Relaxed point defects in NiSn2 (Pnnm)

Each is one defect in a periodic cell, named by the atoms that it adds and removes. Nearby atoms may have rearranged, and its site needn't be the most stable one. Unless it was free, the lattice is the bulk crystal's, which may come from another functional.

One Ni vacancy (Ni15Sn32), relaxed in r2SCAN:
47
Lattice="5.7866 6.2537 -6.9403 -5.7866 6.2537 -6.9403 0 25.0147 -13.8806" pbc="T T T"
Ni 0 31.268 -24.263
Sn 1.274 33.445 -24.27
Sn 1.613 30.317 -22.537
Sn -1.613 32.22 -22.537
Sn 1.347 27.199 -20.821
Sn -1.296 29.055 -20.821
Sn 1.593 24.099 -19.051
Sn -1.593 25.93 -19.051
Ni -2.897 28.129 -19.049
Ni 2.886 28.129 -18.985
Sn 1.274 20.937 -17.372
Sn -1.2 22.821 -17.331
Ni 0 25.015 -17.253
Sn 1.2 27.209 -17.331
Ni -2.901 21.876 -15.717
Ni 2.89 21.876 -15.653
Sn 1.608 17.827 -15.627
Sn -1.608 19.695 -15.627
Sn 1.551 24.078 -15.465
Sn -1.551 25.951 -15.465
Sn 1.337 14.757 -13.881
Sn -1.332 16.593 -13.881
Ni 0 18.761 -13.881
Sn 1.332 20.929 -13.881
Sn -1.337 22.765 -13.881
Sn 1.551 11.571 -12.297
Sn -1.551 13.444 -12.297
Ni -2.89 15.646 -12.109
Sn 1.608 17.827 -12.134
Sn -1.608 19.695 -12.134
Ni 2.901 15.646 -12.044
Ni 0 12.507 -10.508
Sn -1.2 10.313 -10.431
Sn 1.2 14.701 -10.431
Sn -1.274 16.585 -10.389
Ni -2.886 9.393 -8.777
Ni 2.897 9.393 -8.712
Sn 1.593 11.592 -8.71
Sn -1.593 13.423 -8.71
Ni 0 6.254 -6.94
Sn 1.296 8.467 -6.94
Sn -1.347 10.323 -6.94
Ni 0 12.507 -6.94
Sn 1.613 5.302 -5.224
Sn -1.613 7.205 -5.224
Sn -1.274 4.077 -3.491
Ni 0 6.254 -3.498

One Sn vacancy (Ni16Sn31), relaxed in r2SCAN:
47
Lattice="5.7866 6.2537 -6.9403 -5.7866 6.2537 -6.9403 0 25.0147 -13.8806" pbc="T T T"
Sn 1.254 33.387 -24.322
Ni -0.073 31.266 -24.21
Sn 1.606 30.33 -22.54
Sn -1.672 32.3 -22.498
Ni 0.009 25.033 -20.821
Sn 1.345 27.216 -20.821
Sn -1.31 29.063 -20.821
Ni -0.043 31.267 -20.821
Ni -2.914 28.078 -19.081
Sn 1.531 24.075 -19.028
Sn -1.482 26.006 -19.024
Ni 2.857 28.128 -18.975
Sn 1.254 20.88 -17.32
Sn -1.199 22.902 -17.246
Ni 0.033 25.061 -17.196
Sn 1.268 27.228 -17.196
Sn -1.662 19.681 -15.662
Ni -2.93 21.874 -15.727
Sn 1.381 17.651 -15.642
Ni 2.873 21.824 -15.62
Sn 1.689 24.106 -15.521
Sn -1.651 25.968 -15.532
Sn -1.519 16.66 -13.881
Ni -0.083 18.708 -13.881
Sn 1.289 20.84 -13.881
Sn -1.327 22.652 -13.881
Ni -0.097 24.855 -13.881
Sn 1.689 11.599 -12.24
Sn -1.651 13.461 -12.23
Ni -2.964 15.625 -12.096
Sn 1.381 17.651 -12.119
Sn -1.662 19.681 -12.099
Ni 3.014 15.792 -11.987
Ni 0.033 12.554 -10.565
Sn 1.268 14.72 -10.565
Sn -1.199 10.395 -10.515
Sn -1.369 16.61 -10.392
Ni -2.773 9.539 -8.834
Ni 2.823 9.371 -8.725
Sn 1.531 11.568 -8.733
Sn -1.482 13.499 -8.737
Sn 1.259 8.432 -6.94
Sn -1.436 10.452 -6.94
Sn -1.672 7.286 -5.263
Sn 1.606 5.315 -5.221
Ni -0.073 6.251 -3.551
Sn -1.369 4.103 -3.489
